Relaxed surfaces of SnPdPt2 (P4/mmm)

Miller indices refer to the conventional cell with roughly a = 4.0 Å, c = 4.0 Å. A slab's termination, or an adsorbate's site, needn't be the most stable one. Unless it was free, the lattice is the bulk crystal's, which may come from another functional.

A (111) slab (7 Pd, 14 Pt and 7 Sn atoms), relaxed in r2SCAN:
28
Lattice="5.6786 0 0 2.8409 4.9168 0 0 0 28.1882" pbc="T T F"
Pd 4.239 2.447 7.11
Sn 8.484 4.896 7.058
Pt 7.079 2.444 7.21
Pt 5.658 4.906 7.21
Sn 2.811 1.622 9.412
Pt 5.603 1.59 9.448
Pt 4.18 4.056 9.448
Pd 7.025 4.054 9.531
Pd 1.44 0.831 11.74
Pt 4.267 0.825 11.793
Pt 2.849 3.282 11.793
Sn 5.664 3.269 11.778
Sn 0.003 0.002 14.094
Pt 2.843 0.002 14.094
Pt 1.424 2.46 14.094
Pd 4.263 2.46 14.094
Pt 5.677 1.638 16.395
Sn 2.862 1.652 16.411
Pt 4.259 4.096 16.395
Pd 7.086 4.089 16.448
Pd 1.501 0.866 18.657
Pt 4.346 0.865 18.741
Pt 2.923 3.33 18.741
Sn 5.715 3.298 18.777
Pt 2.868 0.014 20.978
Pt 1.447 2.476 20.978
Sn 0.042 0.024 21.131
Pd 4.287 2.474 21.078

A (311) slab (9 Pd, 18 Pt and 9 Sn atoms), relaxed in r2SCAN:
36
Lattice="5.6786 0 0 -2.8442 9.4163 0 0 0 23.9631" pbc="T T F"
Sn -0.012 0.102 7.17
Pd 4.217 4.747 7.328
Pt 2.832 0.037 7.356
Pt 1.428 4.834 7.387
Sn -0.047 6.882 8.162
Pt 2.836 7.037 8.239
Pd 1.414 2.197 8.25
Pt 4.288 2.128 8.385
Pt -0.009 4.19 9.616
Sn 2.846 4.25 9.575
Pd 1.385 8.97 9.631
Pt -1.473 9.059 9.61
Pd -1.416 6.426 10.649
Pt 1.407 6.39 10.693
Sn 0.001 1.707 10.799
Pt 2.838 1.709 10.834
Pd 1.419 3.851 11.982
Pt 4.258 3.851 11.982
Sn -0.003 8.559 11.982
Pt 2.836 8.559 11.982
Pt 0 5.993 13.129
Sn 2.837 5.995 13.164
Pt 1.431 1.312 13.27
Pd 4.254 1.276 13.314
Pt 2.847 3.512 14.347
Pd -1.391 8.149 14.332
Sn -0.008 3.452 14.388
Pt 1.467 8.059 14.353
Pt -1.451 5.575 15.578
Pt 0.002 0.665 15.724
Pd 1.424 5.505 15.713
Sn 2.885 0.82 15.802
Pt 1.41 2.868 16.576
Pd 4.299 2.955 16.635
Pt 0.005 7.665 16.607
Sn 2.849 7.6 16.793

A (212) slab (16 Pd, 32 Pt and 16 Sn atoms), relaxed in r2SCAN:
64
Lattice="5.6786 0 0 0.0033 17.0313 0 0 0 24.9872" pbc="T T F"
Pd 1.417 1.253 7.223
Pt 4.306 1.147 7.423
Sn 2.833 15.941 7.785
Sn 0.015 7.408 7.855
Pt 2.879 7.447 7.962
Pt 0.082 15.976 7.972
Pd 1.436 5.136 8.445
Pd 4.248 13.724 8.441
Pt 4.289 5.15 8.524
Pt 1.413 13.676 8.63
Sn 2.847 2.86 8.932
Pt 0.016 2.834 9.102
Sn 5.677 11.403 9.053
Pt 2.879 11.399 9.214
Pd 1.375 9.086 9.592
Pt 4.273 9.029 9.716
Pt 1.58 0.527 9.815
Pd 4.407 0.45 10.039
Pt 0.062 6.618 10.501
Sn 2.893 6.602 10.488
Sn 0.063 15.139 10.54
Pt 2.906 15.162 10.539
Pt 1.451 4.261 11.131
Pt 4.413 12.87 11.102
Pd 4.279 4.226 11.157
Pd 1.576 12.797 11.338
Pt 0.021 10.43 11.711
Sn 2.849 10.368 11.722
Pt 2.84 1.909 11.837
Sn 0.035 1.952 11.81
Pt 1.503 8.081 12.343
Pd 4.347 8.028 12.507
Pd 1.328 16.57 12.481
Pt 4.172 16.517 12.644
Sn 5.637 5.615 13.177
Pt 2.832 5.658 13.15
Sn 2.826 14.23 13.265
Pt 5.654 14.168 13.276
Pd 4.099 11.801 13.649
Pd 1.393 3.341 13.83
Pt 4.221 3.305 13.856
Pt 1.262 11.728 13.886
Pt 2.769 9.436 14.448
Sn 5.612 9.459 14.447
Pt 5.61 0.949 14.487
Sn 2.779 0.965 14.499
Pd 1.265 7.117 14.948
Pt 4.092 7.04 15.172
Pt 1.402 15.569 15.271
Pd 4.301 15.512 15.395
Pt 2.796 13.199 15.773
Pt 5.656 4.733 15.886
Sn 5.677 13.195 15.934
Sn 2.825 4.707 16.056
Pt 4.263 10.922 16.357
Pt 1.383 2.416 16.463
Pd 4.236 2.431 16.543
Pd 1.427 10.874 16.546
Pt 2.793 0.119 17.026
Pt 5.593 8.622 17.015
Sn 5.657 0.159 17.132
Sn 2.842 8.657 17.203
Pt 1.366 6.42 17.564
Pd 4.255 6.313 17.765

A (212) slab (8 Pd, 16 Pt and 8 Sn atoms), relaxed in r2SCAN with the first 12 atoms held:
32
Lattice="5.6786 0 0 2.8409 8.5157 0 0 0 24.318" pbc="T T F"
Sn 2.838 6.622 10.486
Pt 5.677 6.622 10.486
Pd 4.256 4.257 11.155
Pt 7.096 4.257 11.155
Pt 2.836 1.891 11.824
Sn 5.675 1.891 11.824
Pd 4.256 8.041 12.494
Pt 7.096 8.041 12.494
Pt 2.836 5.676 13.163
Sn 5.675 5.676 13.163
Pd 1.416 3.31 13.832
Pt 4.255 3.31 13.832
Pd 1.431 1.291 7.255
Pt 4.316 1.247 7.374
Sn 5.678 7.486 7.75
Pt 2.879 7.505 7.925
Pt 4.252 5.224 8.514
Pd 7.086 5.231 8.451
Sn 2.83 2.937 8.933
Pt 5.688 2.887 9.111
Pt 1.493 0.523 9.845
Pd 4.309 0.487 9.924
Pt 5.632 0.937 14.467
Sn 2.82 0.951 14.472
Pd 7.107 7.04 15.248
Pt 4.223 7.044 15.261
Pt 5.68 4.737 15.785
Sn 2.839 4.74 15.914
Pt 1.407 2.427 16.436
Pd 4.247 2.464 16.509
Pt 2.834 0.118 16.994
Sn 5.678 0.177 17.106

A (211) slab (14 Pd, 28 Pt and 14 Sn atoms), relaxed in r2SCAN:
56
Lattice="5.6786 0 0 -0.0065 13.9082 0 0 0 25.7526" pbc="T T F"
Pd 4.223 0.168 7.408
Pt 1.369 0.266 7.436
Sn 5.619 2.493 7.885
Sn 5.659 9.39 7.999
Pt 2.823 2.466 8.072
Pt 2.83 9.372 8.176
Pd 1.36 4.711 8.726
Pd 1.42 11.674 8.676
Pt 4.251 4.685 8.812
Pt 4.294 11.617 8.841
Sn 2.816 6.923 9.339
Pt 5.644 7.055 9.456
Sn 2.833 13.885 9.68
Pt 5.671 13.861 9.74
Pt 1.354 2.328 10.428
Pt 1.352 9.349 10.429
Pd 4.218 2.278 10.47
Pd 4.221 9.27 10.489
Pt 2.774 4.624 11.203
Sn 5.657 4.661 11.154
Sn 0.005 11.59 11.283
Pt 2.82 11.596 11.319
Pd 1.429 6.99 11.92
Pt 4.248 6.916 11.962
Pd 1.452 0.013 12.136
Pt 4.286 13.859 12.144
Pt 0.002 2.316 12.876
Sn 2.841 2.316 12.876
Pt -0.002 9.27 12.876
Sn 2.838 9.27 12.876
Pd 4.23 4.618 13.616
Pt 1.389 4.681 13.609
Pd 4.247 11.55 13.832
Pt 1.427 11.624 13.79
Pt 2.856 6.944 14.433
Pt 2.908 0.007 14.549
Sn 5.67 6.95 14.47
Sn 0.019 13.879 14.599
Pt 4.328 2.303 15.324
Pd 1.464 2.354 15.283
Pt 4.323 9.191 15.324
Pd 1.455 9.27 15.263
Pt 0.004 4.678 16.013
Sn 2.843 4.655 16.073
Pt 0.031 11.484 16.297
Sn 2.859 11.617 16.413
Pt 1.381 6.922 16.912
Pt 1.425 13.855 16.94
Pd 4.315 13.829 17.026
Pd 4.255 6.866 17.077
Pt 2.845 9.168 17.577
Pt 2.859 2.166 17.68
Sn 0.016 9.15 17.754
Sn 0.062 2.138 17.867
Pt 4.313 4.366 18.317
Pd 1.459 4.463 18.345

A (221) slab (16 Pd, 32 Pt and 16 Sn atoms), relaxed in r2SCAN:
64
Lattice="5.6769 0 0 0 17.0395 0 0 0 24.9852" pbc="T T F"
Pt 1.4 1.102 7.381
Pt 4.277 1.102 7.381
Sn 2.838 15.828 7.71
Sn 0 7.44 7.886
Pd 2.838 7.524 7.857
Pd 0 15.875 7.871
Pt 1.423 5.223 8.554
Pt 4.254 5.223 8.554
Pt 1.409 13.639 8.554
Pt 4.268 13.639 8.554
Sn 2.838 2.904 8.873
Pd 0 2.858 9.009
Sn 0 11.339 9.067
Pd 2.838 11.319 9.155
Pt 1.401 8.996 9.728
Pt 4.276 8.996 9.728
Pt 1.436 0.513 9.95
Pt 4.241 0.513 9.95
Sn 2.838 6.667 10.448
Pd 2.838 15.163 10.443
Sn 0 15.156 10.489
Pd 0 6.594 10.611
Pt 1.429 4.145 11.12
Pt 4.248 4.145 11.12
Pt 1.424 12.815 11.203
Pt 4.253 12.815 11.203
Pd 0 10.44 11.726
Sn 0 1.93 11.81
Sn 2.838 10.414 11.75
Pd 2.838 1.863 11.991
Pt 1.417 8.12 12.488
Pt 4.26 8.12 12.488
Pt 1.417 16.498 12.497
Pt 4.26 16.498 12.497
Pd 2.838 5.715 12.994
Sn 0 5.649 13.175
Sn 2.838 14.204 13.235
Pd 0 14.178 13.259
Pt 1.424 11.803 13.783
Pt 4.253 11.803 13.783
Pt 1.429 3.433 13.865
Pt 4.248 3.433 13.865
Pd 0 0.984 14.374
Sn 2.838 0.911 14.537
Sn 0 9.462 14.496
Pd 2.838 9.455 14.542
Pt 1.436 7.065 15.035
Pt 4.241 7.065 15.035
Pt 1.401 15.622 15.257
Pt 4.276 15.622 15.257
Pd 2.838 13.299 15.83
Sn 0 13.279 15.918
Pd 0 4.72 15.976
Sn 2.838 4.674 16.112
Pt 1.423 2.355 16.431
Pt 4.254 2.355 16.431
Pt 1.409 10.979 16.431
Pt 4.268 10.979 16.431
Sn 0 0.138 17.099
Pd 2.838 0.054 17.129
Pd 0 8.742 17.114
Sn 2.838 8.789 17.275
Pt 1.4 6.476 17.604
Pt 4.277 6.476 17.604

A (211) slab (7 Pd, 14 Pt and 7 Sn atoms), relaxed in r2SCAN with the first 12 atoms held:
28
Lattice="5.6786 0 0 -0.0033 6.9541 0 0 0 24.9331" pbc="T T F"
Pt 1.42 2.316 10.418
Pd 4.26 2.316 10.418
Sn 0 4.634 11.237
Pt 2.839 4.634 11.237
Pd 1.419 6.952 12.057
Pt 4.258 6.952 12.057
Pt 0.002 2.316 12.876
Sn 2.841 2.316 12.876
Pt 1.42 4.634 13.696
Pd 4.26 4.634 13.696
Sn 0 6.951 14.515
Pt 2.839 6.951 14.515
Pd 4.243 0.126 7.33
Pt 1.381 0.212 7.389
Sn 5.646 2.455 7.862
Pt 2.844 2.412 8.019
Pd 1.394 4.655 8.669
Pt 4.253 4.633 8.767
Sn 2.848 6.914 9.612
Pt 5.667 6.906 9.679
Pd 1.444 2.347 15.268
Pt 4.3 2.317 15.298
Pt 0.022 4.559 16.237
Sn 2.833 4.643 16.357
Pt 1.35 6.89 16.894
Pd 4.275 6.841 16.957
Pt 2.853 2.171 17.559
Sn 0.015 2.212 17.719

A (113) slab (9 Pd, 18 Pt and 9 Sn atoms), relaxed in r2SCAN:
36
Lattice="5.6769 0 0 2.8385 9.4151 0 0 0 23.9671" pbc="T T F"
Sn 5.677 0.179 7.189
Pt 1.464 4.699 7.348
Pt 4.213 4.699 7.348
Pd 5.677 9.341 7.306
Pd 2.838 7.055 8.146
Sn 5.677 6.771 8.222
Pt 1.435 2.14 8.327
Pt 4.242 2.14 8.327
Pd 5.677 4.169 9.628
Sn 2.838 4.297 9.603
Pt 4.251 9.004 9.6
Pt 7.102 9.004 9.6
Pt 4.261 6.425 10.671
Pt 7.092 6.425 10.671
Pd 2.838 1.703 10.826
Sn 5.677 1.697 10.782
Pt 1.419 3.854 11.984
Pt 4.258 3.854 11.984
Pd 2.838 8.561 11.984
Sn 5.677 8.561 11.984
Pd 5.677 6.004 13.142
Sn 2.838 6.011 13.185
Pt 1.423 1.282 13.296
Pt 4.254 1.282 13.296
Pd 2.838 3.539 14.339
Sn 5.677 3.41 14.364
Pt 4.251 8.119 14.367
Pt 7.102 8.119 14.367
Pt 4.273 5.568 15.64
Pt 7.081 5.568 15.64
Sn 2.838 0.937 15.745
Pd 5.677 0.652 15.821
Pt 1.374 3.009 16.62
Pt 4.303 3.009 16.62
Pd 5.677 7.782 16.662
Sn 2.838 7.529 16.778

A (112) slab (14 Pd, 28 Pt and 14 Sn atoms), relaxed in r2SCAN:
56
Lattice="5.6769 0 0 0 13.9082 0 0 0 25.7559" pbc="T T F"
Pt 1.431 0.118 7.436
Pt 4.246 0.118 7.436
Sn 0 2.384 7.909
Pd 2.838 2.459 7.972
Sn 0 9.49 7.988
Pd 2.838 9.271 8.128
Pt 1.378 4.663 8.801
Pt 4.299 4.663 8.801
Pt 1.436 11.628 8.765
Pt 4.241 11.628 8.765
Sn 2.838 6.87 9.411
Pd 0 7.097 9.362
Sn 2.838 0.015 9.704
Pd 0 13.821 9.77
Pt 1.412 2.279 10.422
Pt 4.265 2.279 10.422
Pt 1.412 9.304 10.44
Pt 4.265 9.304 10.44
Pd 2.838 4.595 11.202
Sn 0 4.667 11.165
Sn 0 11.571 11.273
Pd 2.838 11.588 11.32
Pt 1.42 6.956 11.922
Pt 4.257 6.956 11.922
Pt 1.418 13.885 12.158
Pt 4.259 13.885 12.158
Pd 0 2.322 12.878
Sn 2.838 2.322 12.878
Pd 0 9.277 12.878
Sn 2.838 9.277 12.878
Pt 1.418 4.668 13.598
Pt 4.259 4.668 13.598
Pt 1.42 11.597 13.834
Pt 4.257 11.597 13.834
Pd 2.838 6.965 14.435
Sn 0 6.982 14.483
Pd 2.838 0.05 14.554
Sn 0 13.886 14.591
Pt 1.412 2.366 15.333
Pt 4.265 2.366 15.333
Pt 1.412 9.249 15.316
Pt 4.265 9.249 15.316
Pd 0 4.732 15.986
Sn 2.838 4.63 16.052
Sn 2.838 11.683 16.345
Pd 0 11.456 16.394
Pt 1.436 6.925 16.991
Pt 4.241 6.925 16.991
Pt 1.378 13.89 16.955
Pt 4.299 13.89 16.955
Pd 2.838 9.282 17.628
Pd 2.838 2.186 17.784
Sn 0 2.261 17.847
Sn 0 9.063 17.768
Pt 1.431 4.527 18.32
Pt 4.246 4.527 18.32

A (221) slab (8 Pd, 16 Pt and 8 Sn atoms), relaxed in r2SCAN with the first 12 atoms held:
32
Lattice="5.6769 0 0 2.8385 8.5197 0 0 0 24.3161" pbc="T T F"
Sn 2.838 6.628 10.485
Pd 5.677 6.628 10.485
Pt 4.258 4.262 11.154
Pt 7.096 4.262 11.154
Pd 2.838 1.896 11.824
Sn 5.677 1.896 11.824
Pt 4.258 8.049 12.493
Pt 7.096 8.049 12.493
Pd 2.838 5.683 13.162
Sn 5.677 5.683 13.162
Pt 1.419 3.316 13.831
Pt 4.258 3.316 13.831
Pt 1.397 1.216 7.362
Pt 4.28 1.216 7.362
Sn 5.677 7.433 7.707
Pd 2.838 7.447 7.84
Pt 4.261 5.224 8.521
Pt 7.093 5.224 8.521
Sn 2.838 2.943 8.916
Pd 5.677 2.871 9.106
Pt 1.426 0.467 9.897
Pt 4.251 0.467 9.897
Sn 2.838 0.916 14.507
Pd 5.677 0.939 14.45
Pt 4.243 7.056 15.223
Pt 7.111 7.056 15.223
Pd 5.677 4.746 15.847
Sn 2.838 4.747 15.919
Pt 1.431 2.409 16.436
Pt 4.246 2.409 16.436
Pd 2.838 0.068 17.058
Sn 5.677 0.161 17.083
